Relaxed structures from a DFT study of these cases:
- (cyclopentadienyl)tris(dimethylamido)hafnium adsorbed on a full inhibitor layer of methanesulfonic acid (bound by MeSO3H + OH* → CH3SO3* + H2O; 4.2 per nm²) on amorphous HfO2 with 6.7 OH per nm²
- the reaction [CH3O3S]* + HfCp(NMe2)3 → NMe2* + [CH3O3S]Hf(C5H5)(NMe2)2* (HfCp(NMe2)3 = (cyclopentadienyl)tris(dimethylamido)hafnium) at a full inhibitor layer of methanesulfonic acid (bound by MeSO3H + OH* → CH3SO3* + H2O; 4.2 per nm²) on amorphous HfO2 with 6.7 OH per nm²
- the reaction O-H* + HfCp(NMe2)3 → O-Hf(C5H5)(NMe2)2* + HNMe2 (HfCp(NMe2)3 = (cyclopentadienyl)tris(dimethylamido)hafnium) at a full inhibitor layer of methanesulfonic acid (bound by MeSO3H + OH* → CH3SO3* + H2O; 4.2 per nm²) on amorphous HfO2 with 6.7 OH per nm²
- (cyclopentadienyl)tris(dimethylamido)hafnium adsorbed on a full inhibitor layer of methanesulfonic acid (bound by MeSO3H + OH* → CH3SO3* + H2O; 4.2 per nm²), less one molecule per cell, on amorphous HfO2 with 6.7 OH per nm²
- the reaction O-H* + HfCp(NMe2)3 → O-Hf(C5H5)(NMe2)2* + HNMe2 (HfCp(NMe2)3 = (cyclopentadienyl)tris(dimethylamido)hafnium) at a full inhibitor layer of methanesulfonic acid (bound by MeSO3H + OH* → CH3SO3* + H2O; 4.2 per nm²), less one molecule per cell, on amorphous HfO2 with 6.7 OH per nm²
- the reaction [CH3O3S]* + HfCp(NMe2)3 → NMe2* + [CH3O3S]Hf(C5H5)(NMe2)2* (HfCp(NMe2)3 = (cyclopentadienyl)tris(dimethylamido)hafnium) at a full inhibitor layer of methanesulfonic acid (bound by MeSO3H + OH* → CH3SO3* + H2O; 4.2 per nm²), less one molecule per cell, on amorphous HfO2 with 6.7 OH per nm²

They can include metastable forms and reference structures, such as a clean host or a free molecule. Learned potentials proposed many of the starting structures, and made any amorphous part.

A slab (C16H47Hf29N3O73S5), relaxed in r2SCAN+rVV10 with the first 49 atoms held:
173
Lattice="11.0452 0 0 -0.3012 10.8186 0 0 0 35" pbc="T T F"
H 3.936 6.808 6
O 4.147 7.473 6.655
H 0.503 1.544 7.021
H 2.618 3.776 7.005
O 1.034 0.885 7.479
O 1.971 3.436 7.627
H 6.892 8.544 7.691
O 1.544 9.102 7.869
O 9.528 8.735 8.066
Hf 3.057 7.979 8.209
H 4.377 10.627 8.22
O 2.018 6.307 8.3
O 4.565 9.685 8.311
O 6.901 8.257 8.61
Hf -0.088 9.996 8.559
O 10.165 4.413 8.75
Hf 2.333 1.742 8.914
O 4.261 1.958 8.916
Hf 1.026 4.792 8.981
H 6.879 6.044 8.958
O 9.872 0.572 9.287
O 6.962 5.309 9.578
O 7.571 2.533 9.751
Hf 8.725 8.243 9.782
O 1.72 0.124 9.932
Hf 5.617 9.168 10.042
O 1.548 3.061 10.13
Hf 8.717 4.309 10.109
O 3.958 7.954 10.117
Hf 5.618 2.347 10.356
O 9.403 6.454 10.389
O 10.53 9.066 10.431
O 5.564 0.263 10.567
Hf 8.797 1.012 10.78
O 7.66 9.826 10.836
O 0.983 5.385 10.872
O 5.046 4.194 10.951
O 6.887 7.56 10.973
O 9.74 2.813 11.216
Hf 6.206 5.764 11.69
O 1.466 8.172 11.661
Hf 0.733 10.249 11.7
Hf -0.152 6.857 11.828
Hf 0.517 3.438 11.92
O 7.726 4.499 11.956
O 4.279 2.079 12.061
O 6.846 1.814 12.203
Hf 3.387 7.977 12.179
O 5.192 9.052 12.168
O 10.003 0.181 12.225
O 1.019 1.488 12.306
O 4.165 6.102 12.334
O 10.292 5.041 12.58
O 2.84 10.166 12.58
Hf 5.199 0.318 12.688
Hf 3.988 3.987 12.66
O 9.363 8.092 12.777
Hf 7.354 8.702 12.773
O 2.171 3.865 13.414
O 6.687 6.875 13.452
Hf 7.402 3.109 13.621
O 6.691 10.454 13.566
O 5.59 4.141 13.719
O 0.45 9.873 13.683
O 0.374 6.874 13.919
Hf 10.814 1.07 13.969
O -0.061 3.133 14.098
O 8.851 1.755 14.169
O 2.929 8.037 14.206
O 4.351 0.419 14.566
O 8.114 4.811 14.629
Hf 10.156 5.071 14.577
Hf 2.256 10.109 14.643
Hf 10.144 8.556 14.724
O 7.881 8.691 14.912
O 1.686 1.16 14.956
O 6.527 1.852 15.042
H 5.553 5.092 15.03
Hf 7.973 0.208 15.232
Hf 7.454 6.642 15.33
O 9.631 10.484 15.278
Hf 1.778 3.306 15.383
Hf 1.829 6.848 15.497
O 9.466 6.781 15.578
O 0.744 5.026 15.655
O 3.145 5.213 15.799
O 0.889 8.652 15.847
O 5.762 5.535 15.907
Hf 5.031 1.334 16.267
O 3.599 2.791 16.265
O 0.05 2.14 16.619
O 9.426 3.894 16.629
O 3.303 10.147 16.642
O 6.223 10.677 16.693
H 6.809 3.315 16.804
O 3.347 7.749 16.9
O 8.739 1.565 16.966
S 9.791 2.583 17.151
O 5.961 3.089 17.201
Hf 4.425 4.556 17.195
H 6.019 9.954 17.308
O 7.279 7.156 17.429
S 3.477 9.012 17.625
O 1.089 6.483 17.725
O 1.54 4.04 17.938
H 1.232 9.14 18.161
O 4.726 9.103 18.337
O 4.571 1.075 18.39
S 1.723 5.387 18.468
O 3.169 5.668 18.647
O 5.753 5.652 18.586
S 7.053 6.348 18.666
C 2.148 9.213 18.747
C 9.925 2.705 18.904
O 8.153 5.478 18.988
H 10.913 3.092 19.133
O 4.11 3.352 19.098
H 9.141 3.381 19.243
H 2.274 10.197 19.203
H 9.794 1.705 19.309
H 6.762 2.521 19.361
S 4.495 2.003 19.544
H 2.212 8.431 19.502
H 6.001 8.143 19.728
H -0.128 7.861 19.774
C 6.874 7.535 19.945
H 10.245 10.426 19.879
H -0.068 5.328 19.959
H 7.784 8.132 19.971
C 1.013 5.413 20.073
C 6.143 2.125 20.163
H 6.46 1.125 20.457
H 1.278 6.356 20.548
O 3.65 1.487 20.588
H 1.431 4.573 20.627
C 10.352 8.325 20.567
C 9.972 9.681 20.613
H 6.758 6.986 20.878
H 6.129 2.797 21.019
H 3.976 8.441 21.045
H 10.831 1.424 21.372
H 1.418 2.115 21.381
H 3.275 9.991 21.53
C 9.818 7.685 21.715
C 9.172 9.878 21.77
C 3.48 8.975 21.871
C 0.65 1.632 21.999
H 3.137 6.392 21.964
H 9.918 6.638 21.966
H 8.747 10.814 22.099
N 2.265 8.296 22.286
C 9.07 8.645 22.443
N 1.154 0.416 22.59
Hf 0.471 9.258 22.645
C 2.573 6.952 22.726
H 4.21 9.034 22.696
H 0.34 2.35 22.774
H 3.109 1.153 22.938
H 1.663 6.38 22.938
H 8.549 8.47 23.373
C 2.275 0.698 23.483
H 3.182 6.949 23.644
H 2.341 10.596 23.954
H 1.973 1.376 24.294
H 0.309 6.877 24.524
N 0.137 8.971 24.648
H 0.029 0.159 25.106
C -0.043 7.653 25.209
H 9.944 7.439 25.437
C 10.667 9.983 25.542
H 9.598 9.826 25.766
H 0.519 7.532 26.147
H 0.153 9.975 26.507

A slab (C16H47Hf29N3O73S5), relaxed in r2SCAN+rVV10 with the first 49 atoms held:
173
Lattice="11.0452 0 0 -0.3012 10.8186 0 0 0 35" pbc="T T F"
H 3.936 6.808 6
O 4.147 7.473 6.655
H 0.503 1.544 7.021
H 2.618 3.776 7.005
O 1.034 0.885 7.479
O 1.971 3.436 7.627
H 6.892 8.544 7.691
O 1.544 9.102 7.869
O 9.528 8.735 8.066
Hf 3.057 7.979 8.209
H 4.377 10.627 8.22
O 2.018 6.307 8.3
O 4.565 9.685 8.311
O 6.901 8.257 8.61
Hf -0.088 9.996 8.559
O 10.165 4.413 8.75
Hf 2.333 1.742 8.914
O 4.261 1.958 8.916
Hf 1.026 4.792 8.981
H 6.879 6.044 8.958
O 9.872 0.572 9.287
O 6.962 5.309 9.578
O 7.571 2.533 9.751
Hf 8.725 8.243 9.782
O 1.72 0.124 9.932
Hf 5.617 9.168 10.042
O 1.548 3.061 10.13
Hf 8.717 4.309 10.109
O 3.958 7.954 10.117
Hf 5.618 2.347 10.356
O 9.403 6.454 10.389
O 10.53 9.066 10.431
O 5.564 0.263 10.567
Hf 8.797 1.012 10.78
O 7.66 9.826 10.836
O 0.983 5.385 10.872
O 5.046 4.194 10.951
O 6.887 7.56 10.973
O 9.74 2.813 11.216
Hf 6.206 5.764 11.69
O 1.466 8.172 11.661
Hf 0.733 10.249 11.7
Hf -0.152 6.857 11.828
Hf 0.517 3.438 11.92
O 7.726 4.499 11.956
O 4.279 2.079 12.061
O 6.846 1.814 12.203
Hf 3.387 7.977 12.179
O 5.192 9.052 12.168
O 10.003 0.177 12.219
O 1.02 1.486 12.301
O 4.165 6.102 12.333
O 10.299 5.042 12.589
O 2.843 10.168 12.58
Hf 5.198 0.318 12.691
Hf 3.989 3.987 12.655
O 9.365 8.09 12.783
Hf 7.352 8.702 12.78
O 2.166 3.868 13.402
O 6.68 6.878 13.454
Hf 7.399 3.111 13.627
O 6.686 10.453 13.579
O 5.585 4.138 13.72
O 0.451 9.87 13.677
O 0.38 6.863 13.932
Hf 10.808 1.063 13.956
O -0.064 3.125 14.095
O 8.848 1.753 14.167
O 2.93 8.038 14.201
O 4.347 0.446 14.564
O 8.113 4.823 14.615
Hf 10.158 5.067 14.591
Hf 2.258 10.107 14.642
Hf 10.148 8.554 14.728
O 7.879 8.688 14.92
O 1.672 1.155 14.951
H 5.541 5.095 15.04
O 6.535 1.867 15.066
Hf 7.975 0.215 15.244
Hf 7.452 6.639 15.335
O 9.634 10.481 15.268
Hf 1.772 3.293 15.357
Hf 1.828 6.847 15.502
O 9.469 6.78 15.584
O 0.739 5.003 15.69
O 3.134 5.211 15.806
O 0.906 8.67 15.836
O 5.756 5.533 15.915
Hf 5.024 1.348 16.281
O 3.569 2.793 16.293
O 9.385 3.862 16.58
O 3.34 10.158 16.633
O 0.114 2.214 16.674
O 6.232 10.711 16.714
H 6.787 3.332 16.844
O 3.406 7.762 16.857
O 8.826 1.514 16.981
S 9.816 2.593 17.158
O 5.936 3.095 17.227
Hf 4.401 4.569 17.213
H 6.028 9.985 17.328
O 7.295 7.117 17.443
S 3.541 9.012 17.598
O 1.123 6.6 17.683
O 1.407 4.182 18.164
H 1.304 9.091 18.21
O 4.796 9.1 18.301
O 4.541 1.088 18.41
S 1.708 5.549 18.533
O 5.742 5.633 18.594
O 3.175 5.749 18.648
S 7.062 6.294 18.669
C 2.241 9.202 18.754
C 9.893 2.781 18.9
O 8.141 5.391 18.967
O 4.017 3.365 19.085
H 10.559 3.609 19.11
H 8.885 2.998 19.241
H 2.361 10.192 19.195
H 10.282 1.857 19.325
H 6.643 2.603 19.479
H 2.371 8.426 19.504
S 4.388 2.019 19.556
H 6.081 8.117 19.755
C 6.918 7.458 19.971
H 7.854 8.009 20.029
H -0.038 5.733 20.073
C 1.045 5.843 20.137
H 10.545 9.508 20.124
H 8.772 0.37 20.308
C 6.003 2.177 20.25
H 1.3 6.854 20.446
H 6.338 1.182 20.544
O 3.503 1.496 20.562
H 1.48 5.112 20.814
H 6.755 6.893 20.886
C 9.78 9.483 20.886
C 8.685 10.372 20.982
H 5.936 2.838 21.112
H 0.418 3.202 21.191
H 9.009 3.2 21.528
H 1.309 8.932 21.505
H 2.699 9.996 21.758
C 9.685 8.555 21.956
C 7.926 10.008 22.118
H 1.437 2.232 22.246
C 0.516 2.813 22.213
H 10.377 7.753 22.168
C 1.892 9.449 22.266
C 9.186 2.759 22.521
H 7.029 10.495 22.474
N 10.418 2.002 22.575
C 8.54 8.878 22.714
H 8.324 2.127 22.765
H 0.621 3.679 22.887
H 2.361 8.69 22.913
Hf 10.426 0.022 23.035
N 1.053 10.345 23.025
H 9.191 3.589 23.245
H 2.956 0.802 23.55
H 8.199 8.37 23.604
C 2.153 0.222 24.027
H 1.539 0.912 24.611
H 2.319 10.333 24.728
N 9.979 0.075 25.031
H 9.512 2.108 25.222
H 10.149 8.854 25.241
C 9.548 1.202 25.826
C 9.763 9.691 25.83
H 8.785 9.39 26.24
H 8.55 1.041 26.263
H 10.237 1.386 26.666
H 10.444 9.825 26.684

A slab (C16H47Hf29N3O73S5), relaxed in r2SCAN+rVV10 with the first 49 atoms held:
173
Lattice="11.0452 0 0 -0.3012 10.8186 0 0 0 35" pbc="T T F"
H 3.936 6.808 6
O 4.147 7.473 6.655
H 0.503 1.544 7.021
H 2.618 3.776 7.005
O 1.034 0.885 7.479
O 1.971 3.436 7.627
H 6.892 8.544 7.691
O 1.544 9.102 7.869
O 9.528 8.735 8.066
Hf 3.057 7.979 8.209
H 4.377 10.627 8.22
O 2.018 6.307 8.3
O 4.565 9.685 8.311
O 6.901 8.257 8.61
Hf -0.088 9.996 8.559
O 10.165 4.413 8.75
Hf 2.333 1.742 8.914
O 4.261 1.958 8.916
Hf 1.026 4.792 8.981
H 6.879 6.044 8.958
O 9.872 0.572 9.287
O 6.962 5.309 9.578
O 7.571 2.533 9.751
Hf 8.725 8.243 9.782
O 1.72 0.124 9.932
Hf 5.617 9.168 10.042
O 1.548 3.061 10.13
Hf 8.717 4.309 10.109
O 3.958 7.954 10.117
Hf 5.618 2.347 10.356
O 9.403 6.454 10.389
O 10.53 9.066 10.431
O 5.564 0.263 10.567
Hf 8.797 1.012 10.78
O 7.66 9.826 10.836
O 0.983 5.385 10.872
O 5.046 4.194 10.951
O 6.887 7.56 10.973
O 9.74 2.813 11.216
Hf 6.206 5.764 11.69
O 1.466 8.172 11.661
Hf 0.733 10.249 11.7
Hf -0.152 6.857 11.828
Hf 0.517 3.438 11.92
O 7.726 4.499 11.956
O 4.279 2.079 12.061
O 6.846 1.814 12.203
Hf 3.387 7.977 12.179
O 5.192 9.052 12.168
O 10.001 0.179 12.223
O 1.017 1.487 12.303
O 4.165 6.103 12.335
O 10.291 5.042 12.581
O 2.842 10.169 12.579
Hf 5.196 0.318 12.691
Hf 3.988 3.988 12.659
O 9.362 8.093 12.781
Hf 7.351 8.701 12.779
O 2.168 3.858 13.407
O 6.691 6.87 13.455
Hf 7.396 3.111 13.625
O 6.686 10.452 13.578
O 5.587 4.144 13.719
O 0.448 9.873 13.679
O 0.375 6.874 13.917
Hf 10.809 1.067 13.965
O -0.068 3.129 14.093
O 8.846 1.754 14.167
O 2.937 8.041 14.199
O 4.347 0.433 14.568
O 8.118 4.802 14.644
Hf 10.157 5.068 14.577
Hf 2.256 10.104 14.644
Hf 10.146 8.555 14.723
O 1.685 1.158 14.945
O 7.878 8.683 14.92
H 5.54 5.108 15.046
O 6.525 1.863 15.056
Hf 7.971 0.22 15.241
Hf 7.458 6.636 15.336
O 9.628 10.482 15.273
Hf 1.771 3.291 15.374
Hf 1.834 6.843 15.485
O 0.749 5.017 15.643
O 9.472 6.779 15.577
O 3.148 5.215 15.79
O 0.906 8.662 15.833
O 5.76 5.542 15.922
Hf 5.023 1.342 16.276
O 3.586 2.795 16.273
O 0.071 2.153 16.619
O 3.331 10.129 16.636
O 9.437 3.896 16.677
O 6.226 10.701 16.711
H 6.797 3.318 16.845
O 3.401 7.73 16.863
O 8.762 1.559 16.966
S 9.811 2.577 17.173
O 5.939 3.095 17.224
Hf 4.403 4.567 17.205
H 6.019 9.97 17.317
O 7.314 7.114 17.451
S 3.523 8.982 17.603
O 1.101 6.536 17.65
O 1.499 4.094 17.966
H 1.283 9.08 18.181
O 4.776 9.08 18.31
O 4.515 1.084 18.402
S 1.691 5.453 18.453
O 5.728 5.667 18.605
O 3.137 5.712 18.659
S 7.051 6.315 18.685
C 2.211 9.17 18.745
C 9.967 2.641 18.927
O 8.121 5.418 19.029
O 4.053 3.377 19.08
H 10.892 3.16 19.155
H 2.346 10.164 19.17
H 10.001 1.616 19.294
H 9.101 3.18 19.309
S 4.382 2.02 19.547
H 6.662 2.499 19.491
H 2.304 8.407 19.517
H 6.065 8.168 19.732
H 10.87 5.447 19.828
C 0.892 5.574 20.011
C 6.906 7.519 19.96
H 7.84 8.078 19.98
H 10.502 9.095 19.996
C 5.992 2.12 20.261
H 1.09 6.557 20.438
O 3.46 1.532 20.538
H 1.451 0.304 20.622
H 6.28 1.121 20.584
H 1.285 4.788 20.654
H 6.756 6.982 20.895
C 10.438 9.74 20.863
H 3.998 9.321 21.035
H 5.942 2.804 21.107
H 3.501 6.855 21.221
C 0.288 10.796 21.184
H 9.646 6.947 21.524
H 8.632 8.989 21.941
C 9.448 9.691 21.874
C 3.519 9.435 22.02
H 3.104 10.444 22.058
C 3.082 7.099 22.211
H 10.129 5.451 22.324
N 2.501 8.424 22.252
C 0.149 0.567 22.392
H 2.335 6.346 22.463
C 9.828 6.495 22.5
H 4.316 9.371 22.78
C 9.729 10.702 22.816
H 0.637 1.383 22.904
H 3.909 7.01 22.935
Hf 0.666 9.039 22.921
H 8.871 6.46 23.047
N -0.2 7.212 23.236
H 9.454 0.083 23.707
H 0.516 5.483 24.227
C 0.132 6.49 24.453
H 2.911 8.49 24.777
N 1.218 9.75 24.768
H 0.894 7.016 25.03
H 10.297 6.364 25.102
H 0.025 0.357 25.191
C 2.414 9.226 25.41
H 3.134 10.03 25.625
C 0.625 10.752 25.629
H 1.629 0.758 25.826
H 2.174 8.745 26.371
H 0.352 10.326 26.607

A slab (C5H24Hf28O73S5), relaxed in r2SCAN+rVV10 with the first 49 atoms held:
135
Lattice="11.0452 0 0 -0.3012 10.8186 0 0 0 30" pbc="T T F"
H 3.936 6.808 6
O 4.147 7.473 6.655
H 0.503 1.544 7.021
H 2.618 3.776 7.005
O 1.034 0.885 7.479
O 1.971 3.436 7.627
H 6.892 8.544 7.691
O 1.544 9.102 7.87
O 9.528 8.735 8.066
Hf 3.057 7.979 8.209
H 4.377 10.627 8.22
O 2.018 6.307 8.3
O 4.565 9.685 8.312
O 6.901 8.257 8.61
Hf -0.088 9.996 8.559
O 10.165 4.413 8.75
Hf 2.333 1.742 8.914
O 4.261 1.958 8.916
Hf 1.026 4.792 8.981
H 6.879 6.044 8.958
O 9.872 0.572 9.287
O 6.962 5.309 9.578
O 7.571 2.533 9.751
Hf 8.725 8.243 9.782
O 1.72 0.124 9.932
Hf 5.617 9.168 10.042
O 1.548 3.061 10.13
Hf 8.717 4.309 10.109
O 3.958 7.954 10.117
Hf 5.618 2.347 10.356
O 9.403 6.454 10.389
O 10.53 9.066 10.431
O 5.564 0.263 10.567
Hf 8.797 1.012 10.78
O 7.66 9.826 10.836
O 0.983 5.385 10.872
O 5.046 4.194 10.951
O 6.887 7.56 10.973
O 9.74 2.813 11.216
Hf 6.206 5.764 11.69
O 1.466 8.172 11.661
Hf 0.733 10.249 11.7
Hf -0.152 6.857 11.828
Hf 0.517 3.438 11.92
O 7.726 4.499 11.956
O 4.279 2.079 12.061
O 6.846 1.814 12.203
Hf 3.387 7.977 12.179
O 5.192 9.052 12.168
O 10.002 0.18 12.224
O 1.018 1.487 12.303
O 4.165 6.103 12.334
O 10.292 5.043 12.58
O 2.842 10.167 12.581
Hf 5.197 0.318 12.691
Hf 3.989 3.988 12.659
O 9.363 8.093 12.78
Hf 7.353 8.701 12.777
O 2.17 3.862 13.408
O 6.689 6.872 13.453
Hf 7.399 3.11 13.623
O 6.689 10.453 13.572
O 5.589 4.144 13.72
O 0.45 9.872 13.68
O 0.376 6.871 13.92
Hf 10.811 1.067 13.965
O -0.065 3.13 14.089
O 8.848 1.755 14.167
O 2.933 8.038 14.203
O 4.351 0.421 14.572
O 8.117 4.806 14.637
Hf 10.158 5.07 14.577
Hf 2.256 10.104 14.646
Hf 10.146 8.556 14.724
O 1.686 1.158 14.946
O 7.878 8.685 14.918
H 5.546 5.099 15.042
O 6.526 1.861 15.051
Hf 7.971 0.214 15.237
Hf 7.456 6.636 15.331
O 9.629 10.482 15.273
Hf 1.774 3.295 15.371
Hf 1.829 6.845 15.493
O 9.469 6.78 15.577
O 0.745 5.016 15.652
O 3.143 5.215 15.798
O 0.899 8.659 15.839
O 5.76 5.538 15.917
Hf 5.028 1.342 16.275
O 3.587 2.794 16.27
O 0.066 2.152 16.613
O 9.427 3.891 16.655
O 3.313 10.139 16.651
O 6.226 10.693 16.701
H 6.799 3.326 16.831
O 3.378 7.741 16.88
O 8.76 1.554 16.966
S 9.806 2.577 17.159
O 5.946 3.098 17.217
Hf 4.406 4.561 17.204
H 6.013 9.964 17.307
O 7.309 7.12 17.444
S 3.519 8.995 17.615
O 1.096 6.527 17.682
O 1.493 4.087 17.984
H 1.287 9.083 18.249
O 4.783 9.083 18.304
O 4.553 1.079 18.395
S 1.7 5.444 18.469
O 5.727 5.67 18.599
O 3.148 5.701 18.656
S 7.056 6.307 18.67
C 2.229 9.174 18.788
C 9.96 2.662 18.911
O 8.122 5.396 18.987
H 10.884 3.184 19.133
O 4.052 3.358 19.077
H 2.361 10.156 19.243
H 9.994 1.641 19.284
H 9.093 3.203 19.286
S 4.408 2.007 19.547
H 6.677 2.54 19.459
H 2.351 8.381 19.523
H 6.111 8.166 19.74
H -0.121 5.45 19.923
C 6.934 7.492 19.964
H 7.883 8.023 20.008
C 0.955 5.553 20.059
C 6.026 2.146 20.237
O 3.514 1.493 20.545
H 1.191 6.525 20.486
H 6.339 1.154 20.556
H 1.363 4.751 20.671
H 6.759 6.942 20.886
H 5.97 2.827 21.084

A slab (C16H47Hf29N3O73S5), relaxed in r2SCAN+rVV10 with the first 49 atoms held:
173
Lattice="11.0452 0 0 -0.3012 10.8186 0 0 0 35" pbc="T T F"
H 3.936 6.808 6
O 4.147 7.473 6.655
H 0.503 1.544 7.021
H 2.618 3.776 7.005
O 1.034 0.885 7.479
O 1.971 3.436 7.627
H 6.892 8.544 7.691
O 1.544 9.102 7.869
O 9.528 8.735 8.066
Hf 3.057 7.979 8.209
H 4.377 10.627 8.22
O 2.018 6.307 8.3
O 4.565 9.685 8.311
O 6.901 8.257 8.61
Hf -0.088 9.996 8.559
O 10.165 4.413 8.75
Hf 2.333 1.742 8.914
O 4.261 1.958 8.916
Hf 1.026 4.792 8.981
H 6.879 6.044 8.958
O 9.872 0.572 9.287
O 6.962 5.309 9.578
O 7.571 2.533 9.751
Hf 8.725 8.243 9.782
O 1.72 0.124 9.932
Hf 5.617 9.168 10.042
O 1.548 3.061 10.13
Hf 8.717 4.309 10.109
O 3.958 7.954 10.117
Hf 5.618 2.347 10.356
O 9.403 6.454 10.389
O 10.53 9.066 10.431
O 5.564 0.263 10.567
Hf 8.797 1.012 10.78
O 7.66 9.826 10.836
O 0.983 5.385 10.872
O 5.046 4.194 10.951
O 6.887 7.56 10.973
O 9.74 2.813 11.216
Hf 6.206 5.764 11.69
O 1.466 8.172 11.661
Hf 0.733 10.249 11.7
Hf -0.152 6.857 11.828
Hf 0.517 3.438 11.92
O 7.726 4.499 11.956
O 4.279 2.079 12.061
O 6.846 1.814 12.203
Hf 3.387 7.977 12.179
O 5.192 9.052 12.168
O 9.968 0.194 12.258
O 1.006 1.474 12.32
O 4.159 6.107 12.31
O 10.308 5.048 12.622
O 2.813 10.133 12.571
Hf 5.235 0.32 12.655
Hf 3.997 4 12.65
O 9.389 8.1 12.769
Hf 7.364 8.723 12.78
O 2.161 3.863 13.339
O 6.705 6.897 13.442
Hf 7.433 3.147 13.615
O 5.644 4.236 13.631
O 6.671 10.467 13.601
O 0.43 9.891 13.682
Hf 10.805 1.073 14.01
O 0.375 6.837 13.971
O -0.008 3.143 14.089
O 8.858 1.799 14.202
O 2.914 7.981 14.214
O 4.352 0.307 14.52
O 8.117 4.869 14.612
Hf 10.15 5.071 14.646
Hf 2.238 10.013 14.628
Hf 10.111 8.59 14.717
H 5.618 4.967 14.899
O 7.945 8.711 14.876
O 1.786 1.155 14.973
O 6.471 1.97 15.018
Hf 7.932 0.26 15.297
Hf 1.802 3.268 15.299
Hf 7.412 6.694 15.345
O 9.619 10.498 15.313
O 3.034 5.189 15.541
Hf 1.733 6.843 15.516
O 9.459 6.82 15.584
O 0.711 4.939 15.828
O 5.732 5.459 15.798
O 0.94 8.72 15.808
O 4.016 2.986 16
Hf 5.042 1.178 16.112
O 5.69 8.182 16.074
O -0.052 2.047 16.403
O 3.693 9.611 16.443
O 9.434 3.888 16.576
O 6.552 0.068 16.753
O 3.623 7.267 16.945
S 4.506 8.452 16.867
O 8.683 1.581 16.965
Hf 4.262 4.771 16.977
S 9.778 2.558 17.059
O 7.648 6.248 17.526
O 2.022 2.822 17.667
O 1.052 6.851 17.674
O 6.899 3.887 17.834
O 3.67 1.001 17.957
S 6.948 5.237 18.35
H 5.872 9.501 18.416
H 7.608 0.542 18.546
S 3.115 2.275 18.468
O 2.767 5.345 18.511
C 5.008 8.843 18.503
O 5.556 5.715 18.613
H 9.543 10.203 18.551
O 4.221 3.229 18.679
C 10.078 2.666 18.774
S 1.545 6.114 18.844
H 0.223 10.203 18.933
H 10.825 3.435 18.955
H 5.228 7.904 19.004
H 4.184 9.38 18.97
H 10.375 1.681 19.135
H 9.12 2.927 19.219
H 10.284 8.795 19.326
C 10.273 9.901 19.304
O 7.709 0.416 19.499
O 0.554 5.319 19.524
H 2.799 7.981 19.495
H 8.908 5.225 19.597
H 7.223 8.094 19.802
H 1.571 1.269 19.898
C 7.85 5.231 19.86
C 2.405 1.956 20.037
C 2.079 7.341 19.993
H 6.683 2.5 20.248
H 1.205 7.914 20.296
H 2.046 2.914 20.415
H 7.578 4.34 20.415
H 7.607 6.12 20.431
N 9.966 10.499 20.593
H 5.479 0.615 20.744
H 3.162 1.529 20.691
H 2.53 6.836 20.846
C 7.286 8.318 20.855
C 6.2 2.442 21.222
H 5.273 3.028 21.188
H 0.959 10.44 21.164
H 9.756 2.362 21.311
H 9.419 7.878 21.29
Hf 7.969 10.66 21.254
H 5.231 9.005 21.367
N 5.965 1.03 21.535
C 8.461 8.232 21.638
C -0.043 10.196 21.552
C 6.252 8.827 21.674
H 0.004 9.123 21.826
H 6.855 2.857 21.991
C 9.578 2.334 22.387
H -0.198 10.755 22.478
H 4.277 1.551 22.739
H 9.066 3.268 22.673
C 5.162 0.9 22.751
N 8.826 1.155 22.764
H 10.567 2.356 22.878
C 8.16 8.703 22.933
H 4.533 10.689 22.884
C 6.796 9.074 22.955
H 5.774 1.185 23.608
H 8.857 8.792 23.753
H 6.264 9.467 23.807
C 8.633 1.141 24.194
H 8.094 0.251 24.516
H 8.067 2.022 24.544
H 9.596 1.163 24.732
